Relaxed structures: amorphous SiO2/HfO2 with an oxide layer of 75% Ti and 25% Cs

Each slab has the added oxide between SiO2 below and HfO2 above. Learned potentials melted, quenched and relaxed it. DFT then relaxed only its middle, for up to 12 steps.

A slab (Cs2Hf24O109Si24Ti6), relaxed in r2SCAN:
165
Lattice="10.5 0 0 0 10.5 0 0 0 29" pbc="T T F"
O 2.688 8.373 5.084
O 5.634 8.903 5.124
O 8.114 7.74 5.181
O 8.917 5.226 5.416
O 0.233 7.231 5.406
O 9.83 2.774 5.629
O 7.098 3.295 5.833
O 2.514 5.866 5.754
Si 9.237 6.753 5.844
Si 4.132 8.754 5.786
O 1.936 1.716 5.904
Si 1.753 7.309 5.931
Si 7.04 8.724 5.928
O 4.581 2.198 6.094
Si 8.638 3.799 6.13
O 4.945 4.82 6.075
O 7.721 10.191 6.147
O 3.812 10.216 6.394
O 10.269 0.332 6.5
Si 0.407 1.832 6.456
Si 5.612 3.394 6.498
Si 3.354 1.25 6.605
Si 3.883 5.871 6.649
O 4.424 7.41 6.674
Si 8.854 0.055 7.26
O 6.888 8.104 7.45
O 9.16 6.843 7.467
O 1.863 7.658 7.551
O 8.757 3.938 7.756
O 0.353 2.418 7.994
O 8.46 1.379 8.11
O 5.71 3.415 8.102
O 3.043 1.366 8.174
O 3.432 5.638 8.204
Si 8.254 7.881 8.321
O 9.001 9.326 8.304
Si 9.342 2.672 8.588
Si 2.546 6.866 8.829
O 1.14 6.365 9.559
Si 5.393 3.616 9.65
O 8.73 7.23 9.737
Si 3.06 1.762 9.776
O 3.5 7.776 9.77
O 3.85 3.184 9.925
O 9.138 2.691 10.165
O 5.721 5.126 10.152
Si 10.207 6.702 10.302
O 6.453 2.659 10.383
O 1.613 1.807 10.561
O 3.921 0.717 10.689
O 5.738 9.096 10.91
O 9.765 5.335 11.049
Si 7.851 2.458 11.144
Si 4.382 8.221 11.071
O 0.19 7.816 11.369
O 8.389 9.071 11.613
Si 5.867 5.649 11.691
O 7.702 1.026 11.821
O 0.294 10.347 11.825
O 4.831 6.873 11.866
Si 1.042 1.273 12.022
O 3.376 9.069 12.048
O 7.404 6.056 12.086
Si 9.926 9.023 12.125
Si 3.759 0.163 12.215
Si 8.708 5.086 12.249
Ti 6.91 9.947 12.15
O 8.096 3.583 12.274
O 5.376 4.486 12.663
O 0.002 2.235 12.783
O 2.463 0.95 12.905
O 5.128 0.218 13.09
O 9.594 5.139 13.609
Cs 2.193 6.232 13.587
O 9.8 8.596 13.682
O 7.273 9.665 14.06
Ti 10.125 3.426 14.281
O 1.371 3.482 14.384
Ti 5.652 4.081 14.416
O 6.366 2.122 14.786
O 4.102 3.345 14.779
O 7.609 4.086 14.996
Ti 8.631 8.523 15.049
O 7.455 7.09 15.082
Hf 5.859 0.116 15.236
O 4.505 8.696 15.237
O 5.292 5.607 15.325
O 1.536 8.572 15.262
O 9.137 2.061 15.495
Hf 2.587 2.349 15.453
O 3.953 0.737 15.674
Ti 2.951 9.573 15.723
Si 7.548 2.531 15.892
O 1.357 0.768 16.017
O 10.224 4.423 16.06
O 9.714 7.182 16.093
Hf 8.496 5.535 16.187
Hf 5.629 7.267 16.35
O 9.547 9.664 16.273
O 7.066 1.078 16.745
O 6.483 9.199 16.772
Hf 10.161 0.957 16.999
Hf 0.618 8.297 17.03
O 2.229 3.35 17.073
O 7.57 3.486 17.278
O 2.75 9.087 17.421
O 7.191 6.481 17.499
O 1.471 6.501 17.568
Hf 0.782 4.443 17.865
O 4.469 6.796 17.955
O 10.122 2.67 18.304
O 9.417 5.282 18.386
O 0.695 10.138 18.39
Hf 6.723 10.338 18.473
O 8.847 0.2 18.569
O 4.809 0.168 18.735
Cs 4.636 3.336 18.728
O 9.814 8.049 18.933
Hf 2.87 6.712 19.042
Hf 8.334 3.269 19.126
Hf 8.176 6.718 19.188
Hf 2.928 10.293 19.187
O 7.17 1.667 19.611
O 1.978 4.975 19.561
O 7.248 8.578 19.6
Ti 9.845 9.721 19.615
O 2.11 1.411 19.724
O 7.283 4.925 19.739
O 2.136 8.433 19.748
O 3.313 3.204 21.302
O 8.564 3.196 21.305
O 3.319 6.696 21.303
O 8.568 6.699 21.302
O 3.318 10.194 21.305
O 8.567 10.196 21.304
O 0.788 3.197 21.5
O 6.038 3.198 21.499
O 0.794 6.699 21.494
O 6.043 6.699 21.502
O 0.791 10.198 21.5
O 6.041 10.197 21.496
Hf 1.904 1.448 21.789
Hf 7.155 1.448 21.788
Hf 1.907 4.948 21.787
Hf 7.155 4.948 21.788
Hf 1.91 8.449 21.788
Hf 7.16 8.448 21.789
Hf 4.567 3.198 22.886
Hf 9.818 3.196 22.888
Hf 4.572 6.697 22.888
Hf 9.825 6.697 22.884
Hf 4.575 10.196 22.887
Hf 9.822 10.195 22.888
O 0.468 1.446 23.316
O 5.718 1.446 23.311
O 8.527 1.448 23.261
O 3.278 1.453 23.257
O 0.468 4.948 23.31
O 5.717 4.946 23.313
O 3.275 4.951 23.263
O 8.528 4.951 23.259
O 0.475 8.446 23.311
O 3.283 8.447 23.262
O 5.724 8.449 23.314
O 8.534 8.449 23.262

A slab (Cs2Hf24O109Si24Ti6), relaxed in r2SCAN:
165
Lattice="10.5 0 0 0 10.5 0 0 0 30" pbc="T T F"
O 8.064 9.692 5.493
O 6.904 7.275 5.734
O 8.141 2.042 5.934
O 1.685 6.778 6.004
O 9.667 7.594 6.009
O 1.143 9.414 5.998
O 4.306 6.373 6.131
Si 8.178 8.204 6.198
O 1.596 1.596 6.312
O 2.412 4.269 6.372
Si 8.206 0.493 6.488
Si 0.683 7.931 6.532
O 10.346 3.455 6.687
Si 2.838 5.842 6.658
Si 5.647 7.048 6.787
Si 0.858 0.258 6.88
Si 1.409 3.101 6.945
O 9.749 0.4 7.002
Si 8.802 3.103 7.011
O 8.108 4.556 7.186
O 5.395 8.51 7.516
O 6.993 0.261 7.583
O 7.948 8.412 7.819
O 6.148 6.028 7.935
O 0.767 7.976 8.162
O 2.857 6.079 8.252
Si 6.639 9.309 8.251
O 8.52 2.298 8.408
O 1.36 10.481 8.403
O 1.627 2.932 8.532
Si 7.375 5.182 8.503
Si 0.899 9.18 9.253
O 6.852 3.969 9.437
O 8.303 6.088 9.452
Si 7.664 2.597 9.736
Si 3.088 5.531 9.781
O 6.427 9.345 9.824
O 9.905 9.308 9.877
Si 1.691 3.697 9.986
O 6.673 1.411 10.136
O 3.336 3.903 10.054
O 1.477 5.357 10.135
O 1.869 9.155 10.582
O 8.818 2.741 10.818
O 4.143 6.237 10.789
Si 6.76 0.003 10.908
Si 8.201 6.185 11.069
O 0.756 3.2 11.213
Si 9.298 9.054 11.348
O 8.493 7.681 11.538
O 9.351 5.2 11.64
O 6.693 5.9 11.602
O 8.216 10.239 11.572
Si 9.739 3.621 11.763
O 5.621 10.373 12.014
Si 5.15 5.942 12.074
Si 1.569 9.426 12.187
O 0.025 8.906 12.404
O 1.481 0.472 12.74
O 6.991 2.702 12.651
O 4.88 4.479 12.801
O 2.657 8.559 13.008
O 4.862 7.146 13.123
O 9.502 3.274 13.299
Si 5.63 3.142 13.401
Si 5.49 0.391 13.537
O 4.652 1.815 13.473
O 9.48 0.752 13.852
Ti 8.213 2.078 14.024
Cs 1.876 4.899 14.001
Si 3.936 8.217 13.972
Si 0.597 0.808 14.111
O 6.881 0.62 14.325
O 4.769 9.62 14.284
O 0.881 2.224 14.867
O 6.228 3.316 14.906
O 0.895 10.038 15.077
O 3.52 7.6 15.375
Cs 8.603 8.705 15.429
O 8.611 2.635 15.886
O 3.368 10.461 16.334
Ti 10.481 2.734 16.497
Ti 6.846 3.065 16.632
O 3.11 5.211 16.581
Ti 1.696 10.012 16.743
Ti 5.099 10.232 16.779
O 0.514 4.347 16.865
O 5.941 8.683 16.948
O 6.008 1.361 17.031
O 6.363 4.669 17.085
Ti 3.203 6.75 17.099
O 1.424 8.242 17.135
O 0.74 1.143 17.186
O 4.624 6.631 18.516
O 9.961 2.884 18.635
O 4.719 10.168 18.638
O 7.318 2.95 18.711
O 2.074 6.439 18.779
O 10.043 6.525 18.795
O 2.056 10.095 18.82
O 4.826 3.07 18.929
O 7.192 6.594 18.924
O 10.052 9.925 18.869
O 1.963 2.997 18.986
Hf 0.698 4.713 18.99
Hf 6.039 8.303 19.046
O 7.223 10.057 18.966
Hf 5.973 4.838 19.077
Hf 0.678 8.206 19.148
Hf 0.701 1.252 19.247
Hf 5.974 1.342 19.227
Hf 8.619 2.991 20.32
Hf 8.64 6.497 20.349
Hf 3.383 3.09 20.372
Hf 3.359 6.551 20.365
O 4.519 8.322 20.444
Hf 8.64 9.964 20.387
Hf 3.37 10.062 20.366
O 9.768 4.689 20.467
O 4.512 4.917 20.543
O 4.493 1.247 20.626
O 9.726 1.27 20.64
O 7.238 4.71 20.741
O 9.74 8.21 20.66
O 7.22 1.365 20.833
O 1.973 4.838 20.779
O 1.975 8.264 20.764
O 7.23 8.283 20.814
O 1.995 1.222 20.852
O 3.124 3.031 22.478
O 8.38 3.028 22.486
O 3.129 6.527 22.477
O 8.38 6.521 22.482
O 3.124 10.024 22.477
O 8.374 10.031 22.484
O 0.601 3.031 22.682
O 5.85 3.027 22.671
O 0.601 6.531 22.674
O 5.852 6.527 22.679
O 0.594 10.027 22.669
O 5.848 10.03 22.679
Hf 1.71 1.277 22.957
Hf 6.965 1.28 22.969
Hf 1.715 4.782 22.963
Hf 6.967 4.777 22.965
Hf 1.714 8.281 22.959
Hf 6.963 8.279 22.965
Hf 4.377 3.027 24.061
Hf 9.628 3.028 24.072
Hf 4.377 6.526 24.065
Hf 9.63 6.528 24.067
Hf 4.374 10.027 24.064
Hf 9.628 10.027 24.066
O 3.078 1.277 24.43
O 8.331 1.282 24.445
O 3.079 4.783 24.44
O 8.331 4.777 24.444
O 3.081 8.279 24.434
O 8.334 8.277 24.436
O 0.273 1.273 24.485
O 5.519 1.282 24.49
O 0.275 4.783 24.49
O 5.521 4.773 24.485
O 0.275 8.28 24.487
O 5.522 8.277 24.49

A slab (Cs2Hf24O109Si24Ti6), relaxed in r2SCAN:
165
Lattice="10.5 0 0 0 10.5 0 0 0 29" pbc="T T F"
O 3.106 8.949 5.021
O 0.48 10.253 5.05
O 5.95 8.423 5.173
O 4.925 0.256 5.502
O 8.492 9.428 5.609
Si 4.584 9.181 5.699
Si 1.683 9.349 5.745
O 8.967 1.576 5.751
O 7.892 6.78 5.848
Si 9.61 0.079 5.929
Si 7.364 8.308 6.017
O 0.907 7.991 6.138
O 6.48 2.259 6.265
O 8.209 4.13 6.441
O 10.202 5.732 6.56
Si 5.309 1.259 6.706
Si 8.014 2.541 6.673
Si 8.597 5.654 6.791
O 3.987 2.076 7.075
O 2.145 10.183 7.056
Si 0.682 6.831 7.216
O 4.511 8.769 7.293
O 10.131 0.107 7.486
O 2.105 6.207 7.588
O 7.072 8.589 7.6
Si 1.116 0.447 8.05
O 5.833 0.377 7.969
O 1.533 2.036 8.035
O 8.243 2.182 8.245
Si 5.747 9.278 8.239
Si 3.064 2.583 8.273
O 3.358 4.165 8.34
O 8.265 6.064 8.341
O 0.012 7.313 8.621
Si 2.675 5.5 8.908
Si 7.113 1.533 9.266
Si 9.2 6.88 9.463
O 1.093 10.341 9.55
O 3.501 1.848 9.636
O 3.821 6.529 9.608
O 5.355 8.78 9.694
O 7.508 0.075 9.787
O 1.504 5.042 9.831
O 6.3 2.616 9.959
O 8.683 8.299 10.042
Cs 10.268 2.9 10.328
Si 4.186 7.867 10.422
O 2.937 8.86 10.644
O 9.325 5.892 10.772
Si 8.186 9.571 10.906
Si 1.739 9.881 10.989
Si 3.343 1.879 11.233
O 2.188 0.82 11.632
O 9.161 0.069 11.699
O 4.739 1.338 11.809
O 2.927 3.353 11.763
O 4.891 7.543 11.865
O 7.139 8.941 11.943
O 0.802 9.259 12.14
Cs 6.117 4.503 12.195
O 1.01 5.413 12.286
Si 9.903 5.592 12.277
Si 2.141 4.363 12.778
Si 5.911 8.406 12.813
O 9.324 4.185 12.905
Si 5.181 0.84 13.271
O 9.458 6.725 13.331
Ti 10.192 10.278 13.271
O 5.182 9.727 13.398
O 3.26 5.291 13.477
O 6.602 1.561 13.555
O 1.29 3.364 13.784
O 9.115 1.687 14.023
O 6.414 7.44 14.01
O 4.119 1.392 14.325
O 9.209 9.25 14.302
Ti 10.113 3.297 14.418
O 0.934 0.532 14.468
Si 7.658 1.644 14.797
Ti 2.936 6.296 15.011
Ti 10.059 6.67 15.067
O 1.301 7.125 15.087
O 10.022 4.849 15.566
Si 5.956 7.171 15.58
O 4.332 7.332 15.56
O 7.437 0.327 15.698
O 7.483 2.968 15.725
O 2.83 4.999 16.137
O 6.432 5.716 16.065
Ti 8.46 9.285 16.065
Ti 1.008 0.786 16.228
Hf 4.015 1.245 16.24
O 10.365 2.407 16.218
O 9.108 7.504 16.316
O 2.769 10.133 16.378
O 6.557 8.424 16.467
O 10.172 9.988 16.618
O 4.755 3.05 16.7
O 2.37 2.207 16.752
Hf 6.488 4.007 17.221
Hf 10.133 3.874 17.608
Hf 3.2 3.981 17.802
O 4.836 0.237 17.936
O 8.343 4.696 18.099
O 1.257 4.957 18.136
O 8.271 9.531 18.063
O 1.307 0.201 18.23
O 4.861 5.096 18.175
Hf 3.022 9.449 18.301
Hf 6.357 9.178 18.492
Hf 10.214 9.292 18.626
O 1.595 8.077 18.669
O 4.482 8.108 18.737
O 6.199 2.688 18.85
O 0.076 2.606 19.005
O 3.171 2.527 19.367
O 9.791 7.448 19.366
O 6.841 7.455 19.358
Hf 5.021 1.447 19.7
Hf 8.318 6.056 19.711
Hf 1.154 6.323 19.665
Hf 4.991 6.357 19.7
Hf 1.384 1.427 19.796
O 3.06 5.575 20.072
O 6.302 10.371 20.105
O 3.115 10.464 20.096
O 10.097 5.124 20.224
O 10.322 10.416 20.208
O 6.559 5.158 20.257
O 1.336 1.166 21.825
O 4.837 1.166 21.828
O 8.338 1.167 21.828
O 1.338 6.418 21.834
O 4.838 6.414 21.831
O 8.341 6.418 21.831
O 1.341 3.89 22.023
O 4.84 3.887 22.025
O 8.341 3.89 22.028
O 1.341 9.139 22.026
O 4.841 9.137 22.022
O 8.339 9.139 22.024
Hf 3.091 5.004 22.313
Hf 6.59 5.002 22.313
Hf 10.09 5.005 22.315
Hf 3.091 10.251 22.308
Hf 6.591 10.253 22.311
Hf 10.089 10.253 22.309
Hf 1.34 2.415 23.41
Hf 4.839 2.415 23.414
Hf 8.34 2.415 23.414
Hf 1.339 7.668 23.418
Hf 4.839 7.666 23.415
Hf 8.339 7.667 23.415
O 3.089 1.12 23.779
O 6.59 1.119 23.785
O 10.089 1.12 23.781
O 3.09 3.561 23.838
O 6.588 3.561 23.84
O 10.092 3.561 23.838
O 3.091 6.37 23.787
O 6.59 6.37 23.784
O 10.089 6.372 23.789
O 3.091 8.812 23.839
O 6.588 8.812 23.839
O 10.089 8.814 23.838

A slab (Cs2Hf24O109Si24Ti6), relaxed in r2SCAN:
165
Lattice="10.5 0 0 0 10.5 0 0 0 29" pbc="T T F"
O 5.563 3.87 5.064
O 8.309 4.967 5.078
O 2.836 3.386 5.298
O 0.028 6.51 5.338
O 0.514 9.245 5.454
O 0.252 3.848 5.562
O 1.137 1.319 5.756
Si 7.028 4.199 5.766
Si 9.777 5.136 5.8
Si 4.324 3.213 5.94
O 6.629 0.207 5.958
O 9.182 0.542 5.977
O 7.637 2.713 5.974
Si 1.472 2.885 6.035
O 4.456 1.588 6.069
O 4.326 9.26 6.117
Si 0.607 7.782 6.168
Si 0.201 0.11 6.289
Si 5.103 0.162 6.51
Si 7.81 1.194 6.474
O 2.194 7.564 6.486
O 6.644 5.121 7.061
Si 3.623 8.075 7.057
O 4.559 6.758 7.27
O 4.365 4.037 7.363
O 9.522 5.233 7.387
O 10.154 7.907 7.491
O 1.792 2.909 7.626
Si 5.218 5.362 7.829
O 0.399 10.289 7.91
O 5.194 0.178 8.118
O 7.838 1.337 8.076
O 3.38 8.829 8.482
Si 10.381 8.952 8.723
Si 9.369 4.742 8.934
Si 1.348 2.84 9.181
O 8.044 3.814 9.186
O 10.493 3.658 9.254
Si 4.43 9.821 9.254
Si 7.689 2.236 9.417
O 5.57 5.561 9.366
O 9.031 9.481 9.424
O 1.148 1.345 9.801
O 0.628 8.101 9.86
O 9.528 5.987 9.986
O 5.539 8.992 10.089
O 6.238 2.233 10.164
O 3.636 0.296 10.256
O 2.3 3.562 10.305
O 8.626 1.405 10.447
Si 8.869 10.36 10.768
Si 5.408 5.764 10.95
Si 0.013 6.96 10.883
Ti 2.062 0.467 11.104
O 3.927 6.366 11.182
O 1.307 6.123 11.378
O 6.396 6.992 11.515
Si 6.321 8.642 11.451
O 5.538 4.287 11.607
O 7.721 9.486 11.55
Si 6.065 2.719 11.721
O 2.013 9.188 11.713
O 10.146 10.377 11.793
Si 2.018 3.359 11.908
Si 2.708 6.013 12.169
O 9.796 7.632 12.185
O 2.366 1.818 12.279
O 5.267 1.477 12.494
O 7.47 2.838 12.503
O 0.517 3.599 12.484
O 2.899 4.478 12.678
O 5.593 9.251 12.777
Ti 9.878 9.23 13.244
O 2.774 7.006 13.438
Ti 2.444 8.802 13.357
Si 5.067 0.172 13.453
O 3.502 10.263 13.628
Si 0.02 3.501 14.024
Ti 7.335 3.427 14.236
O 5.556 3.706 14.234
O 9.096 4.298 14.171
O 0.901 9.156 14.239
O 10.347 1.952 14.442
O 8.834 10.005 14.459
O 5.562 0.283 14.993
O 0.86 4.511 15.083
O 7.467 2.062 15.349
Cs 6.789 7.926 15.354
O 3.988 6.079 15.734
Cs 2.236 0.969 15.763
O 7.258 4.95 15.795
Hf 9.125 1.076 15.901
Hf 5.186 4.59 15.938
Ti 2.276 5.386 16.113
Hf 9.239 5.1 16.164
O 9.534 7.013 16.163
O 3.432 3.589 16.264
O 9.802 2.957 16.747
O 1.571 6.856 16.688
Ti 5.85 0.506 16.856
O 9.927 10.199 17.187
O 7.575 0.546 17.442
Hf 0.149 8.21 17.512
O 5.367 9.397 17.541
O 4.684 1.581 17.723
O 1.961 4.645 17.95
O 1.825 9.368 17.892
O 5.285 4.323 17.954
Hf 3.528 3.163 18.243
O 9.224 5.031 18.181
Hf 10.485 3.184 18.621
O 8.895 8.237 18.642
O 1.851 1.974 18.701
O 6.648 7.058 19.148
Hf 8.783 10.329 19.128
O 9.447 1.741 19.237
O 0.424 7 19.224
Hf 1.923 0.024 19.425
O 3.946 6.941 19.411
Hf 5.335 8.683 19.37
Hf 5.493 5.469 19.59
Hf 2.026 5.934 19.587
Hf 8.719 6.361 19.573
O 3.645 4.341 19.986
O 3.694 9.726 20.013
O 7.026 9.682 19.982
O 0.154 9.835 20.003
O 0.431 4.512 20.094
O 7.304 4.788 20.082
O 1.935 0.528 21.663
O 5.44 0.526 21.662
O 8.938 0.53 21.663
O 1.944 5.779 21.676
O 5.443 5.778 21.676
O 8.946 5.783 21.682
O 1.939 3.252 21.867
O 5.442 3.251 21.864
O 8.941 3.255 21.871
O 1.944 8.499 21.859
O 5.442 8.497 21.86
O 8.943 8.502 21.868
Hf 0.194 9.617 22.144
Hf 3.693 9.615 22.142
Hf 7.191 9.615 22.146
Hf 0.192 4.37 22.163
Hf 3.691 4.367 22.156
Hf 7.191 4.369 22.161
Hf 5.44 1.777 23.249
Hf 1.938 1.777 23.25
Hf 8.939 1.777 23.252
Hf 1.945 7.032 23.258
Hf 5.442 7.031 23.259
Hf 8.945 7.034 23.264
O 0.187 0.482 23.619
O 3.69 0.484 23.614
O 7.188 0.482 23.619
O 0.2 5.736 23.639
O 3.695 5.735 23.631
O 7.193 5.736 23.636
O 0.189 2.923 23.685
O 3.689 2.925 23.68
O 7.188 2.924 23.683
O 0.197 8.18 23.678
O 3.693 8.18 23.678
O 7.191 8.179 23.68

A slab (Cs2Hf24O109Si24Ti6), relaxed in r2SCAN:
165
Lattice="10.5 0 0 0 10.5 0 0 0 29" pbc="T T F"
O 8.124 0.929 5.062
O 7.974 6.078 5.206
O 0.269 1.223 5.335
O 9.106 3.44 5.263
O 7.489 8.835 5.28
O 5.513 0.102 5.376
Si 9.298 1.867 5.701
Si 7.098 10.354 5.724
O 2.879 0.58 5.875
O 4.642 2.486 5.967
Si 8.251 4.642 5.985
O 5.643 7.14 6
Si 7.268 7.373 5.96
O 1.047 9.253 6.139
O 6.774 4.021 6.185
O 4.247 4.987 6.222
Si 1.318 0.357 6.255
Si 4.408 0.924 6.259
O 2.831 7.26 6.319
Si 4.265 6.544 6.642
Si 5.257 3.793 6.654
Si 1.547 7.996 7.045
O 7.22 0.104 7.336
O 9.171 1.807 7.321
O 0.276 7.023 7.328
O 9.016 5.047 7.374
O 8.074 7.434 7.393
O 4.71 0.629 7.849
O 1.049 0.831 7.792
Si 9.333 6.546 7.948
O 5.75 8.758 8.153
O 5.366 3.629 8.266
O 4.401 6.579 8.264
Si 6.03 10.327 8.39
Si 10.263 1.562 8.473
O 2.059 8.61 8.453
O 2.837 3.448 8.826
O 0.161 3.07 8.938
Si 5.158 7.658 9.191
Si 4.315 3.396 9.511
O 9.693 6.543 9.536
Si 1.489 3.543 9.722
O 9.788 0.689 9.766
O 6.368 0.144 9.906
Si 2.513 8.751 9.97
O 6.355 7.112 10.134
O 4.053 8.315 10.176
O 4.202 1.938 10.278
O 1.188 5.01 10.339
O 2.427 10.313 10.376
O 4.496 4.55 10.636
Si 0.471 6.447 10.589
O 1.561 7.643 10.672
O 1.704 2.392 10.843
Si 2.891 1.258 10.988
O 9.612 8.908 11.23
Si 9.583 0.034 11.257
Si 6.561 10.487 11.518
O 8.101 0.415 11.761
Si 6.421 7.394 11.752
Cs 8.928 3.567 12.033
O 6.164 8.983 11.965
O 10.298 6.502 12.065
O 5.707 1.067 12.297
Si 4.736 4.831 12.256
O 0.081 0.634 12.373
O 5.408 6.322 12.411
O 7.897 7.136 12.372
Si 9.383 7.817 12.444
O 2.914 1.028 12.58
O 5.833 3.693 12.66
O 3.37 4.739 13.089
Si 5.828 2.231 13.428
Ti 1.376 1.319 13.501
O 1.013 3.086 13.693
O 9.717 8.486 13.846
O 7.254 2.139 14.188
O 4.578 2.081 14.398
Ti 2.128 4.351 14.462
O 1.433 0.368 15.036
O 6.858 10.031 14.968
O 1.2 5.757 15.061
Cs 8.429 5.661 15.441
Hf 10.231 9.57 15.468
O 5.111 4.67 15.612
O 4.253 9.627 15.62
O 9.237 0.819 15.683
Ti 7.484 1.049 15.751
O 2.52 3.49 15.981
O 1.388 8.418 16.001
Hf 4.515 2.878 16.216
O 6.063 7.417 16.3
Ti 5.893 9.195 16.276
O 8.978 8.655 16.644
Ti 1.518 6.603 16.718
Hf 2.663 9.977 16.66
O 6.402 2.333 16.766
O 3.241 6.639 17.038
Hf 5.115 5.867 17.196
O 3.33 1.335 17.443
O 6.815 10.302 17.53
O 1.117 5.03 17.743
O 0.584 10.039 17.833
O 7.009 5.104 17.871
O 4.374 3.893 18.038
O 0.165 7.24 18.133
O 3.747 9.301 18.227
O 0.455 2.287 18.337
Hf 2.144 3.298 18.344
Ti 9.552 8.661 18.343
Hf 6.502 3.217 18.708
O 8.038 2.02 19.057
O 5.324 6.849 19.108
O 8.141 7.867 19.155
Hf 7.238 0.303 19.499
Hf 3.877 0.582 19.503
Hf 0.62 0.734 19.501
O 5.573 1.625 19.529
Hf 0.616 5.823 19.618
Hf 7.334 6.094 19.652
O 2.397 1.856 19.823
O 2.151 7.109 19.835
Hf 3.839 7.961 19.808
O 9.27 10.098 19.842
O 1.949 4.399 20.049
O 9.152 5.16 19.974
O 5.475 9.646 20.137
O 6.07 4.488 20.172
O 2.259 9.842 20.151
O 0.42 0.624 21.731
O 3.92 0.631 21.727
O 7.42 0.631 21.729
O 0.424 5.874 21.735
O 3.92 5.883 21.732
O 7.419 5.884 21.735
O 0.422 3.348 21.925
O 3.921 3.357 21.928
O 7.424 3.358 21.923
O 0.42 8.598 21.916
O 3.921 8.605 21.93
O 7.42 8.605 21.928
Hf 2.171 4.47 22.217
Hf 5.672 4.474 22.213
Hf 9.174 4.472 22.216
Hf 2.169 9.719 22.209
Hf 5.67 9.722 22.215
Hf 9.171 9.721 22.21
Hf 0.42 1.881 23.316
Hf 3.919 1.883 23.313
Hf 7.421 1.887 23.312
Hf 0.421 7.136 23.314
Hf 3.92 7.134 23.319
Hf 7.42 7.137 23.319
O 2.169 0.589 23.681
O 5.668 0.594 23.684
O 9.169 0.591 23.683
O 2.168 3.03 23.745
O 5.673 3.034 23.737
O 9.171 3.033 23.742
O 2.173 5.841 23.689
O 5.669 5.843 23.687
O 9.171 5.843 23.688
O 2.165 8.283 23.74
O 5.671 8.285 23.747
O 9.174 8.285 23.739
